Relaxed structures: Fd-3m LuIr2(111) on Cmce Ba5Sb4(201)

5 cells of LuIr2(111) on 1 of Ba5Sb4(201), with [1-21] along [010]; the film is strained by −0.4% and −3.0% in the plane and +1.7% along its normal. The learned potential PET-MAD placed the film on the substrate, for up to three pairs of terminations. DFT then relaxed up to 6 Å on each side of the interface, with the rest of the substrate held and the rest of the film rigid, and the same atoms of each slab alone.

The interface (35 Ba, 60 Ir, 30 Lu and 28 Sb atoms), relaxed in r2SCAN+rVV10:
153
Lattice="9.0642 0 0 -4.5321 12.7378 0 0 0 48" pbc="T T F"
Ba 2.633 9.724 7.188
Sb 0.315 12.526 7.3
Sb 3.376 5.767 7.389
Ba 2.077 1.709 7.747
Ba 0.069 5.9 8.04
Ba -1.652 9.95 8.255
Ba 5.981 3.023 8.62
Sb 5.758 6.663 8.714
Sb 4.684 11.755 8.718
Sb -0.021 3.378 10.27
Sb 1.016 8.467 10.275
Ba 1.606 12.134 10.421
Ba 2.968 5.243 10.863
Ba 4.581 9.145 11.083
Ba 1.557 0.425 11.472
Sb 4.517 2.219 11.667
Ba -1.54 6.299 11.894
Sb -0.974 9.924 11.854
Ba 7.524 2.616 13.469
Sb 4.532 6.725 13.619
Sb 3.509 11.718 13.554
Ba 1.54 8.46 14.007
Ba 0 12.454 14.274
Ba 2.992 3.711 14.54
Sb 0 5.446 14.928
Sb 1.024 0.453 14.993
Ba -2.992 9.554 15.078
Sb 5.556 2.236 16.737
Ba 6.073 5.872 16.653
Sb 0 9.981 16.803
Ba 2.992 11.715 17.191
Ba 0 2.972 17.457
Ba 1.54 6.967 17.724
Sb 4.532 8.701 18.111
Sb 3.509 3.708 18.177
Ba 2.992 0.072 18.261
Ba -1.54 9.127 19.837
Sb -1.024 5.491 19.921
Sb 0 0.498 19.987
Ba 6.072 2.232 20.374
Ba 4.532 6.227 20.641
Ba 2.992 10.222 20.908
Sb 0 11.956 21.295
Ba 1.54 3.327 21.445
Sb 1.023 6.963 21.361
Sb 5.593 8.667 23.034
Ba -3 12.373 23.046
Sb 4.552 3.767 23.315
Ba -1.53 5.486 23.482
Ba -0.115 9.564 23.843
Ba 6.2 0.778 23.908
Sb 0.033 2.54 24.426
Ba 2.947 6.591 24.447
Sb 3.566 10.174 24.414
Sb -0.041 7.001 26.21
Ba 2.848 2.841 26.474
Sb -1.362 11.661 26.747
Ba 8.982 0.074 26.891
Ba -2.973 8.509 27.094
Sb 5.458 0.725 27.242
Ba 7.191 3.825 27.248
Ba 1.784 10.013 27.322
Sb 2.713 5.978 28.086
Ir -0.088 7.057 28.797
Ir -2.323 10.956 29.175
Ir 6.929 0.732 29.497
Ir 4.607 2.047 29.499
Ir 2.308 3.584 29.487
Ir 4.743 4.588 29.542
Ir 0.141 12.056 29.517
Ir 0.107 2.157 29.638
Ir 6.798 6.043 29.648
Ir 4.409 9.706 29.598
Ir 0.054 4.67 29.715
Ir 4.545 7.136 29.665
Ir 2.09 8.196 29.69
Ir -0.13 9.447 29.754
Ir 4.581 12.166 29.822
Lu 2.386 0.772 30.648
Lu 6.848 3.32 30.965
Lu -2.351 8.528 31.029
Lu 2.216 10.948 31.017
Lu 2.251 5.867 31.203
Ir 3.783 3.317 31.645
Ir 8.251 0.872 31.735
Ir -0.772 5.989 31.711
Ir 3.731 8.461 31.743
Ir -0.894 11.044 31.662
Lu 5.257 0.796 32.135
Lu 0.767 3.287 32.249
Lu 5.27 5.887 32.258
Lu 0.669 8.456 32.3
Lu -3.805 11.073 32.289
Ir -1.563 4.634 33.745
Ir 0.702 11.025 33.745
Ir 2.963 2.063 33.767
Ir 5.255 3.362 33.815
Ir 5.245 8.47 33.831
Ir 2.94 12.287 33.837
Ir 0.703 0.817 33.884
Ir 7.52 2.111 33.924
Ir 2.98 4.626 33.863
Ir 0.713 5.903 33.869
Ir -1.576 7.197 33.908
Ir 2.985 7.174 33.873
Ir -1.577 9.743 33.86
Ir 2.956 9.744 33.885
Ir -1.549 12.301 33.887
Lu 5.244 0.838 35.472
Lu 0.711 3.386 35.472
Lu 5.244 5.933 35.472
Lu 0.711 8.481 35.472
Lu -3.821 11.028 35.472
Ir 2.198 0.843 36.034
Ir 6.73 3.39 36.034
Ir 2.198 5.938 36.034
Ir -2.334 8.486 36.034
Ir 2.198 11.033 36.034
Lu 8.259 0.837 36.501
Lu 3.726 3.384 36.501
Lu -0.806 5.932 36.501
Lu 3.726 8.479 36.501
Lu -0.806 11.027 36.501
Ir 3.769 0.839 38.117
Ir -0.764 3.387 38.117
Ir 3.769 5.934 38.117
Ir -0.764 8.482 38.117
Ir 3.769 11.03 38.117
Ir 1.463 2.101 38.24
Ir 6.014 2.087 38.205
Ir 1.482 4.635 38.205
Ir 5.995 4.649 38.24
Ir 1.462 7.196 38.24
Ir 6.014 7.182 38.205
Ir -3.07 9.744 38.24
Ir 1.482 9.73 38.205
Ir -3.05 12.277 38.205
Ir 1.462 12.291 38.24
Lu 8.254 0.834 39.667
Lu 3.722 3.381 39.667
Lu -0.81 5.929 39.667
Lu 3.722 8.476 39.667
Lu -0.81 11.024 39.667
Ir 5.166 0.843 40.423
Ir 0.634 3.39 40.423
Ir 5.166 5.938 40.423
Ir 0.634 8.485 40.423
Ir -3.898 11.033 40.423
Lu 2.157 0.835 40.823
Lu 6.689 3.383 40.823
Lu 2.157 5.93 40.823
Lu -2.375 8.478 40.823
Lu 2.157 11.025 40.823

The slab of Cmce Ba5Sb4(201) alone (35 Ba and 28 Sb atoms), relaxed in r2SCAN+rVV10:
63
Lattice="9.0642 0 0 -4.5321 12.7378 0 0 0 33.6" pbc="T T F"
Ba 2.633 9.724 6.539
Sb 3.376 5.767 6.739
Sb 0.315 12.526 6.651
Ba 2.077 1.709 7.098
Ba 0.069 5.9 7.391
Ba -1.652 9.95 7.606
Ba 5.981 3.023 7.971
Sb 5.758 6.663 8.064
Sb 4.684 11.755 8.069
Sb -0.021 3.378 9.621
Sb 1.016 8.467 9.626
Ba 1.606 12.134 9.772
Ba 2.968 5.243 10.214
Ba 4.581 9.145 10.434
Ba 1.557 0.425 10.823
Sb 4.517 2.219 11.017
Ba -1.54 6.299 11.245
Sb -0.974 9.924 11.205
Ba 7.524 2.616 12.82
Sb 3.509 11.718 12.904
Sb 4.532 6.725 12.97
Ba 1.54 8.46 13.358
Ba 0 12.454 13.624
Ba 2.992 3.711 13.891
Sb 1.024 0.453 14.344
Sb 0 5.446 14.278
Ba -2.992 9.554 14.428
Ba 6.073 5.872 16.004
Sb 5.556 2.236 16.088
Sb 0 9.981 16.154
Ba 2.992 11.715 16.541
Ba 0 2.972 16.808
Ba 1.54 6.967 17.075
Sb 3.509 3.708 17.528
Sb 4.532 8.701 17.462
Ba 2.992 0.072 17.612
Ba -1.54 9.127 19.187
Sb 0 0.498 19.337
Sb -1.024 5.491 19.272
Ba 6.072 2.232 19.725
Ba 4.532 6.227 19.992
Ba 2.992 10.222 20.258
Sb 0 11.956 20.646
Sb 1.023 6.963 20.711
Ba 1.54 3.327 20.796
Sb 5.561 8.763 22.414
Ba -2.978 12.383 22.403
Sb 4.548 3.725 22.549
Ba -1.568 5.567 22.824
Ba 0.022 9.636 23.282
Ba 6.132 0.735 23.371
Ba 2.952 6.564 23.822
Sb 0.022 2.601 24.044
Sb 3.539 10.224 24
Ba 3.135 2.923 25.604
Sb -0.099 6.989 25.57
Sb -1.318 12.06 25.561
Ba -2.867 8.756 26.004
Ba 8.987 0.05 26.268
Ba 7.141 4.32 26.593
Sb 1.214 12.576 26.712
Sb 4.282 6.1 26.926
Ba 2.049 8.875 27.137

The strained slab of Fd-3m LuIr2(111) alone (60 Ir and 30 Lu atoms), relaxed in r2SCAN+rVV10:
90
Lattice="9.0642 0 0 -4.5321 12.7378 0 0 0 25.6" pbc="T T F"
Ir 6.717 0.83 7.207
Ir -0.045 2.106 7.191
Ir 4.482 2.1 7.184
Ir 2.184 3.378 7.207
Ir -0.052 4.646 7.186
Ir 4.489 4.653 7.189
Ir 6.717 5.925 7.207
Ir -0.045 7.202 7.19
Ir 4.481 7.194 7.185
Ir 2.185 8.472 7.207
Ir -0.052 9.741 7.188
Ir 4.488 9.749 7.189
Ir -2.348 11.02 7.206
Ir -0.044 12.296 7.189
Ir 4.48 12.289 7.184
Lu 2.21 0.828 8.456
Lu 6.742 3.375 8.46
Lu 2.21 5.923 8.457
Lu -2.323 8.47 8.459
Lu 2.21 11.018 8.458
Ir 8.227 0.831 9.32
Ir 3.696 3.38 9.319
Ir -0.838 5.928 9.32
Ir 3.695 8.475 9.32
Ir -0.838 11.024 9.32
Lu 5.216 0.827 9.787
Lu 0.686 3.374 9.787
Lu 5.216 5.922 9.787
Lu 0.685 8.469 9.787
Lu -3.847 11.018 9.786
Ir 0.701 0.827 11.422
Ir 2.943 2.08 11.419
Ir 7.466 2.116 11.428
Ir 5.232 3.373 11.423
Ir -1.589 4.628 11.422
Ir 2.934 4.663 11.43
Ir 0.7 5.921 11.422
Ir -1.598 7.211 11.43
Ir 2.943 7.175 11.422
Ir 5.233 8.469 11.422
Ir -1.588 9.723 11.421
Ir 2.934 9.758 11.429
Ir 0.701 11.016 11.421
Ir -1.597 12.306 11.433
Ir 2.944 12.271 11.424
Lu 5.228 0.826 13.064
Lu 0.696 3.373 13.064
Lu 5.228 5.921 13.064
Lu 0.696 8.468 13.064
Lu -3.836 11.016 13.064
Ir 2.182 0.83 13.626
Ir 6.714 3.378 13.626
Ir 2.182 5.925 13.626
Ir -2.35 8.473 13.626
Ir 2.182 11.021 13.626
Lu 8.243 0.824 14.093
Lu 3.711 3.372 14.093
Lu -0.821 5.919 14.093
Lu 3.711 8.467 14.093
Lu -0.821 11.014 14.093
Ir 3.753 0.827 15.709
Ir -0.779 3.374 15.709
Ir 3.753 5.922 15.709
Ir -0.779 8.47 15.709
Ir 3.753 11.017 15.709
Ir 1.447 2.089 15.832
Ir 5.999 2.074 15.797
Ir 1.467 4.622 15.797
Ir 5.979 4.636 15.832
Ir 1.447 7.184 15.832
Ir 5.999 7.17 15.797
Ir -3.085 9.731 15.832
Ir 1.467 9.717 15.797
Ir -3.065 12.265 15.797
Ir 1.447 12.279 15.832
Lu 8.239 0.821 17.258
Lu 3.706 3.369 17.258
Lu -0.826 5.916 17.258
Lu 3.706 8.464 17.258
Lu -0.826 11.011 17.258
Ir 5.15 0.83 18.014
Ir 0.618 3.378 18.014
Ir 5.15 5.925 18.014
Ir 0.618 8.473 18.014
Ir -3.914 11.02 18.014
Lu 2.142 0.823 18.415
Lu 6.674 3.37 18.415
Lu 2.142 5.918 18.415
Lu -2.391 8.465 18.415
Lu 2.142 11.013 18.415

The interface (35 Ba, 60 Ir, 30 Lu and 28 Sb atoms), relaxed in r2SCAN+rVV10:
153
Lattice="9.0642 0 0 -4.5321 12.7378 0 0 0 48" pbc="T T F"
Ba 2.633 9.724 7.178
Sb 0.315 12.526 7.29
Sb 3.376 5.767 7.379
Ba 2.077 1.709 7.737
Ba 0.069 5.9 8.03
Ba -1.652 9.95 8.245
Ba 5.981 3.023 8.61
Sb 5.758 6.663 8.704
Sb 4.684 11.755 8.708
Sb -0.021 3.378 10.261
Sb 1.016 8.467 10.265
Ba 1.606 12.134 10.411
Ba 2.968 5.243 10.853
Ba 4.581 9.145 11.073
Ba 1.557 0.425 11.462
Sb 4.517 2.219 11.657
Sb -0.974 9.924 11.844
Ba -1.54 6.299 11.884
Ba 7.524 2.616 13.459
Sb 3.509 11.718 13.544
Sb 4.532 6.725 13.609
Ba 1.54 8.46 13.997
Ba 0 12.454 14.264
Ba 2.992 3.711 14.53
Sb 0 5.446 14.918
Sb 1.024 0.453 14.983
Ba -2.992 9.554 15.068
Ba 6.073 5.872 16.643
Sb 5.556 2.236 16.727
Sb 0 9.981 16.793
Ba 2.992 11.715 17.18
Ba 0 2.972 17.447
Ba 1.54 6.967 17.714
Sb 4.532 8.701 18.101
Sb 3.509 3.708 18.167
Ba 2.992 0.072 18.251
Ba -1.54 9.127 19.827
Sb -1.024 5.491 19.911
Sb 0 0.498 19.977
Ba 6.072 2.232 20.364
Ba 4.532 6.227 20.631
Ba 2.992 10.222 20.898
Sb 0 11.956 21.285
Ba 1.54 3.327 21.435
Sb 1.023 6.963 21.351
Sb 5.486 8.684 23.038
Ba -3.013 12.389 23.033
Sb 4.531 3.78 23.375
Ba -1.521 5.478 23.45
Ba -0.139 9.503 23.689
Ba 6.026 0.732 24.169
Sb 3.466 10.201 24.42
Sb -0.012 2.516 24.548
Ba 2.88 6.589 24.55
Sb -1.114 11.935 26.007
Sb -0.191 6.987 26.281
Ba 2.788 2.736 26.539
Ba -2.824 9.021 26.738
Ba -4.353 12.607 26.899
Ba 6.921 4.24 26.975
Ba 1.455 9.843 27.218
Sb 6.137 0.93 27.94
Sb 3.872 6.773 27.918
Lu -0.886 12.171 29.224
Lu -0.495 7.062 29.377
Lu -0.62 1.963 29.763
Lu 3.904 4.378 29.782
Lu 3.913 9.482 29.805
Ir 2.412 11.994 29.948
Ir 2.223 1.943 29.951
Ir 7 4.49 30.046
Ir 2.301 7.072 30.033
Ir -2.112 9.636 29.989
Lu 5.52 6.942 30.746
Lu 5.432 1.808 30.793
Lu 0.894 4.478 30.784
Lu 0.831 9.615 30.822
Lu -3.683 12.054 30.802
Ir 3.183 0.553 31.975
Ir -1.339 8.258 32.114
Ir 7.64 0.6 32.249
Ir 7.737 3.178 32.236
Ir 3.172 5.683 32.151
Ir 3.15 10.779 32.212
Ir 0.935 1.838 32.338
Ir 3.139 3.087 32.283
Ir 5.459 4.379 32.302
Ir -1.43 5.717 32.314
Ir 0.883 6.967 32.285
Ir 3.115 8.202 32.321
Ir 5.439 9.468 32.277
Ir 0.901 12.069 32.29
Ir -1.451 10.782 32.36
Lu 5.391 6.981 33.95
Lu 5.391 1.888 33.969
Lu 0.863 4.453 33.966
Lu 0.858 9.534 33.972
Lu -3.681 12.078 33.974
Ir -0.664 1.896 34.404
Ir 3.879 4.461 34.393
Ir -0.666 7.018 34.412
Ir 3.895 9.534 34.412
Ir -0.654 12.135 34.389
Lu 2.375 1.903 35
Lu 6.907 4.451 35
Lu 2.375 6.998 35
Lu -2.157 9.546 35
Lu 2.375 12.094 35
Ir 0.11 0.634 36.615
Ir 4.645 0.621 36.624
Ir 6.914 1.902 36.6
Ir 0.113 3.169 36.624
Ir 4.642 3.182 36.615
Ir 2.382 4.449 36.6
Ir 0.11 5.729 36.615
Ir 4.645 5.716 36.624
Ir -2.15 6.997 36.6
Ir 0.113 8.264 36.624
Ir 4.642 8.277 36.615
Ir 2.382 9.544 36.6
Ir 0.11 10.824 36.615
Ir 4.645 10.811 36.624
Ir -2.15 12.092 36.6
Lu 2.399 1.9 38.24
Lu 6.931 4.448 38.24
Lu 2.399 6.995 38.24
Lu -2.133 9.543 38.24
Lu 2.399 12.09 38.24
Ir 5.42 1.909 38.743
Ir 0.888 4.456 38.743
Ir 5.42 7.004 38.743
Ir 0.888 9.551 38.743
Ir -3.644 12.099 38.743
Lu -0.613 1.898 39.552
Lu 3.919 4.445 39.552
Lu -0.613 6.993 39.552
Lu 3.919 9.54 39.552
Lu -0.613 12.088 39.552
Ir 1.659 0.634 40.879
Ir 6.19 0.611 40.865
Ir 3.887 1.893 40.857
Ir 1.658 3.159 40.865
Ir 6.191 3.182 40.879
Ir -0.645 4.441 40.857
Ir 1.659 5.73 40.879
Ir 6.19 5.706 40.865
Ir 3.887 6.988 40.857
Ir -2.873 8.277 40.879
Ir 1.658 8.254 40.865
Ir -0.645 9.536 40.857
Ir -2.874 10.801 40.865
Ir 1.659 10.825 40.879
Ir 3.887 12.083 40.857

The strained slab of Fd-3m LuIr2(111) alone (60 Ir and 30 Lu atoms), relaxed in r2SCAN+rVV10:
90
Lattice="9.0642 0 0 -4.5321 12.7378 0 0 0 25.6" pbc="T T F"
Lu 8.363 1.904 7.159
Lu 3.831 4.451 7.159
Lu -0.701 6.999 7.159
Lu 3.831 9.546 7.159
Lu -0.701 12.094 7.159
Ir 2.334 1.905 7.582
Ir 6.866 4.452 7.582
Ir 2.334 7 7.582
Ir -2.198 9.548 7.582
Ir 2.334 12.095 7.582
Lu 5.38 1.902 8.336
Lu 0.848 4.45 8.336
Lu 5.38 6.997 8.336
Lu 0.848 9.545 8.336
Lu -3.684 12.093 8.336
Ir 3.111 0.634 9.781
Ir 7.647 0.612 9.799
Ir 0.874 1.904 9.81
Ir 3.115 3.16 9.799
Ir 7.643 3.182 9.781
Ir 5.406 4.452 9.81
Ir -1.417 5.707 9.799
Ir 3.111 5.729 9.781
Ir 0.874 6.999 9.81
Ir -1.421 8.277 9.781
Ir 3.115 8.255 9.799
Ir 5.406 9.547 9.81
Ir -1.417 10.802 9.799
Ir 3.111 10.824 9.781
Ir 0.874 12.094 9.81
Lu 5.381 1.904 11.503
Lu 0.849 4.451 11.503
Lu 5.381 6.999 11.503
Lu 0.849 9.546 11.503
Lu -3.683 12.094 11.503
Ir -0.656 1.909 11.938
Ir 3.876 4.457 11.938
Ir -0.656 7.005 11.938
Ir 3.876 9.552 11.938
Ir -0.656 12.1 11.938
Lu 2.371 1.903 12.537
Lu 6.903 4.45 12.537
Lu 2.371 6.998 12.537
Lu -2.161 9.545 12.537
Lu 2.371 12.093 12.537
Ir 6.911 1.901 14.136
Ir 2.378 4.449 14.136
Ir -2.154 6.996 14.136
Ir 2.379 9.544 14.136
Ir -2.154 12.091 14.136
Ir 0.106 0.634 14.152
Ir 4.642 0.62 14.161
Ir 0.11 3.168 14.161
Ir 4.638 3.181 14.152
Ir 0.106 5.729 14.152
Ir 4.642 5.715 14.161
Ir 0.11 8.263 14.161
Ir 4.638 8.276 14.152
Ir 0.106 10.824 14.152
Ir 4.642 10.811 14.161
Lu 2.396 1.899 15.777
Lu 6.928 4.447 15.777
Lu 2.396 6.994 15.777
Lu -2.137 9.542 15.777
Lu 2.396 12.089 15.777
Ir 5.417 1.908 16.279
Ir 0.884 4.456 16.279
Ir 5.417 7.003 16.279
Ir 0.885 9.551 16.279
Ir -3.648 12.098 16.279
Lu -0.617 1.897 17.088
Lu 3.916 4.444 17.088
Lu -0.617 6.992 17.088
Lu 3.916 9.54 17.088
Lu -0.617 12.087 17.088
Ir 1.656 0.634 18.416
Ir 6.186 0.61 18.401
Ir 3.884 1.893 18.394
Ir 1.654 3.158 18.401
Ir 6.188 3.181 18.416
Ir -0.649 4.44 18.394
Ir 1.656 5.729 18.416
Ir 6.186 5.706 18.401
Ir 3.884 6.988 18.394
Ir -2.877 8.276 18.416
Ir 1.654 8.253 18.401
Ir -0.649 9.535 18.394
Ir -2.878 10.801 18.401
Ir 1.656 10.824 18.416
Ir 3.884 12.083 18.394

The interface (35 Ba, 60 Ir, 30 Lu and 28 Sb atoms), relaxed in r2SCAN+rVV10:
153
Lattice="9.0642 0 0 -4.5321 12.7378 0 0 0 48" pbc="T T F"
Ba 2.633 9.724 6.917
Sb 0.315 12.526 7.029
Sb 3.376 5.767 7.117
Ba 2.077 1.709 7.476
Ba 0.069 5.9 7.769
Ba -1.652 9.95 7.984
Ba 5.981 3.023 8.349
Sb 5.758 6.663 8.442
Sb 4.684 11.755 8.447
Sb -0.021 3.378 9.999
Sb 1.016 8.467 10.004
Ba 1.606 12.134 10.15
Ba 2.968 5.243 10.592
Ba 4.581 9.145 10.812
Ba 1.557 0.425 11.201
Sb 4.517 2.219 11.395
Ba -1.54 6.299 11.623
Sb -0.974 9.924 11.583
Ba 7.524 2.616 13.198
Sb 4.532 6.725 13.348
Sb 3.509 11.718 13.282
Ba 1.54 8.46 13.736
Ba 0 12.454 14.002
Ba 2.992 3.711 14.269
Sb 1.024 0.453 14.722
Sb 0 5.446 14.656
Ba -2.992 9.554 14.806
Ba 6.073 5.872 16.382
Sb 5.556 2.236 16.466
Sb 0 9.981 16.532
Ba 2.992 11.715 16.919
Ba 0 2.972 17.186
Ba 1.54 6.967 17.453
Sb 4.532 8.701 17.84
Sb 3.509 3.708 17.906
Ba 2.992 0.072 17.99
Sb -1.024 5.491 19.65
Ba -1.54 9.127 19.565
Sb 0 0.498 19.715
Ba 6.072 2.232 20.103
Ba 4.532 6.227 20.369
Ba 2.992 10.222 20.636
Sb 0 11.956 21.024
Sb 1.023 6.963 21.089
Ba 1.54 3.327 21.174
Sb 5.585 8.709 22.774
Ba -3.029 12.373 22.757
Sb 4.514 3.771 23.02
Ba -1.53 5.492 23.203
Ba -0.046 9.532 23.411
Ba 5.981 0.757 23.933
Ba 3.011 6.68 24.224
Sb 3.484 10.204 24.192
Sb -0.1 2.466 24.397
Sb -1.144 11.964 25.76
Sb 0.03 7.048 25.909
Ba 2.814 2.898 25.965
Ba -2.629 8.949 26.458
Ba 4.623 12.42 26.606
Ba 7.161 4.429 26.938
Ba 1.511 9.889 27.136
Sb 4.142 6.572 27.398
Sb 5.729 1.559 27.872
Lu -0.722 12.011 28.808
Lu -0.116 6.871 28.933
Lu -0.441 1.83 29.054
Lu 4.133 4.122 29.051
Lu 4.18 9.185 29.074
Ir 4.115 11.831 29.953
Ir -0.379 9.433 30.113
Ir -0.35 4.3 30.206
Ir 4.158 6.721 30.19
Ir 4.102 1.588 30.28
Ir 1.896 3.007 30.427
Ir 6.374 3.004 30.379
Ir 6.461 5.592 30.433
Ir -2.575 8.037 30.392
Ir -2.715 10.643 30.373
Ir 1.861 10.609 30.401
Ir 1.746 0.412 30.462
Ir 6.451 0.449 30.457
Ir 1.889 5.488 30.512
Ir 1.89 8.126 30.484
Lu -0.293 11.902 31.969
Lu -0.301 1.723 32.09
Lu 4.27 4.248 32.092
Lu -0.271 6.815 32.052
Lu 4.267 9.356 32.097
Ir -1.75 9.372 32.444
Ir 2.776 1.709 32.496
Ir 7.317 4.26 32.463
Ir 2.861 6.815 32.502
Ir 2.819 11.894 32.457
Lu 5.798 1.69 33.064
Lu 1.28 4.274 33.104
Lu 5.823 6.807 33.096
Lu 1.278 9.37 33.101
Lu -3.245 11.907 33.117
Ir 3.577 0.436 34.666
Ir 8.11 0.437 34.671
Ir 1.311 1.706 34.663
Ir -0.955 2.984 34.666
Ir 3.578 2.984 34.671
Ir 5.843 4.253 34.663
Ir -0.954 5.532 34.671
Ir 3.577 5.532 34.666
Ir 1.311 6.801 34.663
Ir -0.955 8.079 34.666
Ir 3.578 8.079 34.671
Ir -3.221 9.348 34.663
Ir -0.954 10.627 34.671
Ir 3.577 10.627 34.666
Ir 1.311 11.896 34.663
Lu 5.844 1.679 36.295
Lu 1.312 4.226 36.295
Lu 5.844 6.774 36.295
Lu 1.312 9.321 36.295
Lu -3.22 11.869 36.295
Ir -0.184 1.698 36.844
Ir 4.348 4.246 36.844
Ir -0.184 6.793 36.844
Ir 4.348 9.341 36.844
Ir -0.184 11.889 36.844
Lu 2.833 1.665 37.401
Lu 7.365 4.212 37.401
Lu 2.833 6.76 37.401
Lu -1.699 9.308 37.401
Lu 2.833 11.855 37.401
Ir 0.589 0.348 38.91
Ir 5.122 2.896 38.91
Ir 0.589 5.443 38.91
Ir 5.122 7.991 38.91
Ir 0.589 10.538 38.91
Ir 7.339 1.644 38.956
Ir 2.807 4.191 38.956
Ir -1.725 6.739 38.956
Ir 2.807 9.286 38.956
Ir -1.725 11.834 38.956
Ir 5.07 0.339 39.16
Ir 0.538 2.887 39.16
Ir 5.07 5.434 39.16
Ir 0.538 7.982 39.16
Ir 5.07 10.53 39.16
Lu 2.861 1.697 40.673
Lu 7.393 4.244 40.673
Lu 2.861 6.792 40.673
Lu -1.672 9.339 40.673
Lu 2.861 11.887 40.673
Ir 5.883 1.703 41.131
Ir 1.351 4.251 41.131
Ir 5.883 6.798 41.131
Ir 1.351 9.346 41.131
Ir -3.182 11.893 41.131

The strained slab of Fd-3m LuIr2(111) alone (60 Ir and 30 Lu atoms), relaxed in r2SCAN+rVV10:
90
Lattice="9.0642 0 0 -4.5321 12.7378 0 0 0 25.6" pbc="T T F"
Lu -0.227 1.643 6.745
Lu 4.305 4.19 6.745
Lu -0.227 6.738 6.745
Lu 4.305 9.285 6.745
Lu -0.227 11.833 6.745
Ir 6.505 0.326 7.98
Ir 1.973 2.873 7.98
Ir 6.505 5.421 7.98
Ir 1.973 7.968 7.98
Ir -2.559 10.516 7.98
Ir 2.159 0.309 8.155
Ir 4.386 1.755 8.191
Ir 6.691 2.856 8.155
Ir -0.147 4.303 8.191
Ir 2.159 5.404 8.155
Ir 4.386 6.85 8.191
Ir -2.373 7.951 8.155
Ir -0.146 9.398 8.191
Ir 2.159 10.499 8.155
Ir 4.386 11.945 8.191
Lu -0.2 1.701 9.814
Lu 4.332 4.248 9.814
Lu -0.2 6.796 9.814
Lu 4.332 9.343 9.814
Lu -0.2 11.891 9.814
Ir 2.807 1.725 10.23
Ir 7.339 4.272 10.23
Ir 2.807 6.82 10.23
Ir -1.725 9.367 10.23
Ir 2.807 11.915 10.23
Lu 5.853 1.715 10.843
Lu 1.32 4.263 10.843
Lu 5.852 6.81 10.843
Lu 1.32 9.358 10.843
Lu -3.212 11.906 10.843
Ir 3.557 0.455 12.414
Ir 8.089 0.456 12.419
Ir 1.29 1.725 12.411
Ir -0.976 3.003 12.414
Ir 3.557 3.003 12.419
Ir 5.822 4.272 12.411
Ir -0.975 5.551 12.419
Ir 3.557 5.551 12.414
Ir 1.29 6.82 12.411
Ir -0.976 8.098 12.414
Ir 3.557 8.098 12.419
Ir -3.242 9.367 12.411
Ir -0.975 10.646 12.419
Ir 3.557 10.646 12.414
Ir 1.29 11.915 12.411
Lu 5.823 1.698 14.044
Lu 1.291 4.245 14.044
Lu 5.823 6.793 14.044
Lu 1.291 9.34 14.044
Lu -3.241 11.888 14.044
Ir -0.204 1.717 14.592
Ir 4.328 4.265 14.592
Ir -0.204 6.812 14.592
Ir 4.328 9.36 14.592
Ir -0.204 11.908 14.592
Lu 2.812 1.684 15.15
Lu 7.344 4.231 15.15
Lu 2.812 6.779 15.15
Lu -1.72 9.327 15.15
Lu 2.812 11.874 15.15
Ir 0.569 0.367 16.658
Ir 7.318 1.663 16.704
Ir 5.101 2.915 16.658
Ir 2.786 4.21 16.704
Ir 0.569 5.462 16.658
Ir -1.746 6.758 16.704
Ir 5.101 8.01 16.658
Ir 2.786 9.305 16.704
Ir 0.569 10.557 16.658
Ir -1.746 11.853 16.704
Ir 5.05 0.358 16.908
Ir 0.518 2.906 16.908
Ir 5.05 5.453 16.908
Ir 0.518 8.001 16.908
Ir 5.05 10.549 16.908
Lu 2.84 1.716 18.421
Lu 7.372 4.263 18.421
Lu 2.84 6.811 18.421
Lu -1.692 9.358 18.421
Lu 2.84 11.906 18.421
Ir 5.862 1.722 18.879
Ir 1.33 4.27 18.879
Ir 5.862 6.817 18.879
Ir 1.33 9.365 18.879
Ir -3.202 11.912 18.879
